Relaxed structures: Cmcm HfSi2(010) on P42/nmc HfO2(001)

1 cell of HfSi2(010) on 1 of HfO2(001), with [001] along [100]; the film is strained by −2.0% and −2.3% in the plane and +2.1% along its normal. The learned potential PET-MAD placed the film on the substrate, for up to three pairs of terminations. DFT then relaxed up to 6 Å on each side of the interface, with the rest of the substrate held and the rest of the film rigid, and the same atoms of each slab alone.

The interface (11 Hf, 14 O and 8 Si atoms), relaxed in r2SCAN+rVV10:
33
Lattice="3.5642 0 0 0 3.5642 0 0 0 46.08" pbc="T T F"
O 1.755 0.008 6.975
Hf 1.76 1.789 7.92
O 3.543 1.791 8.853
O 1.761 0.007 9.584
Hf 3.541 0.001 10.558
O 3.56 1.783 11.556
O 1.784 0 12.154
Hf 1.782 1.782 13.168
O 0 1.782 14.206
O 1.782 0 14.705
Hf 0 0 15.744
O 0 1.782 16.782
O 1.782 0 17.282
Hf 1.782 1.782 18.32
O 0 1.783 19.332
O 1.768 3.561 19.923
Hf 3.562 3.55 20.921
O 3.39 1.769 21.89
O 1.572 3.552 22.637
Hf 1.621 1.77 23.55
O 3.4 1.782 24.427
Hf 3.4 1.77 26.508
Si 1.618 3.552 27.074
Si 3.4 3.55 28.706
Hf 1.618 1.768 29.516
Si 3.4 1.768 31.636
Si 1.617 3.551 31.636
Hf 3.4 3.549 33.76
Si 1.618 1.767 34.567
Si 3.401 1.767 36.138
Hf 1.619 3.55 36.856
Si 1.621 1.766 39.026
Si 3.406 3.552 39.036

The strained slab of Cmcm HfSi2(010) alone (4 Hf and 8 Si atoms), relaxed in r2SCAN+rVV10:
12
Lattice="3.5642 0 0 0 3.5642 0 0 0 25.6" pbc="T T F"
Hf 3.406 1.773 6.52
Si 1.624 3.555 6.854
Si 3.406 3.555 8.595
Hf 1.624 1.773 9.489
Si 3.406 1.773 11.605
Si 1.624 3.556 11.606
Hf 3.406 3.554 13.729
Si 1.625 1.772 14.537
Si 3.407 1.772 16.107
Hf 1.625 3.554 16.826
Si 1.627 1.77 18.995
Si 3.413 3.557 19.005

The interface (11 Hf, 14 O and 8 Si atoms), relaxed in r2SCAN+rVV10:
33
Lattice="3.5642 0 0 0 3.5642 0 0 0 46.08" pbc="T T F"
O 1.755 0.008 6.998
Hf 1.76 1.789 7.942
O 3.543 1.791 8.875
O 1.761 0.007 9.607
Hf 3.541 0.001 10.58
O 3.56 1.783 11.579
O 1.784 0 12.176
Hf 1.782 1.782 13.19
O 0 1.782 14.228
O 1.782 0 14.728
Hf 0 0 15.766
O 0 1.782 16.804
O 1.782 0 17.304
Hf 1.782 1.782 18.342
O 3.563 1.77 19.362
O 1.778 3.554 19.931
Hf 0 0.007 20.941
O 3.516 1.787 21.928
O 1.718 0.006 22.594
Hf 1.705 1.788 23.55
O 3.489 1.788 24.469
Si 1.705 0.007 26.223
Hf 3.486 1.789 26.673
Si 1.703 1.79 28.841
Si 3.485 0.008 28.859
Hf 1.702 0.008 30.982
Si 3.484 1.79 31.789
Si 3.487 0.007 33.349
Hf 1.704 1.79 34.157
Si 1.704 0.009 36.279
Si 3.487 1.791 36.277
Hf 3.486 0.007 38.37
Si 1.704 1.789 39.117

The strained slab of Cmcm HfSi2(010) alone (4 Hf and 8 Si atoms), relaxed in r2SCAN+rVV10:
12
Lattice="3.5642 0 0 0 3.5642 0 0 0 26.88" pbc="T T F"
Si 1.693 0.015 6.894
Hf 3.475 1.797 7.606
Si 3.475 0.014 9.728
Si 1.693 1.796 9.722
Hf 1.693 0.014 11.849
Si 3.475 1.797 12.657
Si 3.477 0.014 14.216
Hf 1.695 1.797 15.024
Si 1.694 0.015 17.147
Si 3.478 1.798 17.144
Hf 3.476 0.013 19.237
Si 1.694 1.796 19.985

The interface (11 Hf, 14 O and 8 Si atoms), relaxed in r2SCAN+rVV10:
33
Lattice="3.5642 0 0 0 3.5642 0 0 0 44.8" pbc="T T F"
O 1.755 0.008 6.666
Hf 1.76 1.789 7.61
O 3.543 1.791 8.543
O 1.761 0.007 9.275
Hf 3.541 0.001 10.248
O 3.56 1.783 11.247
O 1.784 0 11.844
Hf 1.782 1.782 12.858
O 0 1.782 13.896
O 1.782 0 14.396
Hf 0 0 15.434
O 0 1.782 16.472
O 1.782 0 16.972
Hf 1.782 1.782 18.01
O 0.002 1.796 19.04
O 1.786 0.015 19.576
Hf 0.002 3.559 20.602
O 0.039 1.78 21.619
O 1.83 3.531 22.184
Hf 1.841 1.779 23.166
O 0.056 1.303 24.072
Si 0.339 1.199 25.778
Si 1.927 2.998 25.767
Hf 0.099 2.962 27.821
Si 1.874 1.181 28.665
Si 1.877 2.964 30.224
Hf 0.097 1.182 30.976
Si 1.879 1.181 33.1
Si 0.096 2.964 33.099
Hf 1.878 2.963 35.194
Si 0.094 1.181 36.083
Si 0.091 2.966 37.851
Hf 1.873 1.184 38.109

The strained slab of Cmcm HfSi2(010) alone (4 Hf and 8 Si atoms), relaxed in r2SCAN+rVV10:
12
Lattice="3.5642 0 0 0 3.5642 0 0 0 25.6" pbc="T T F"
Si 0.133 1.183 6.56
Si 1.915 2.965 6.579
Hf 0.133 2.965 8.812
Si 1.915 1.183 9.478
Si 1.915 2.965 11.072
Hf 0.133 1.183 11.868
Si 1.915 1.181 13.992
Si 0.132 2.964 13.991
Hf 1.914 2.963 16.086
Si 0.131 1.181 16.974
Si 0.128 2.966 18.743
Hf 1.909 1.184 19.001
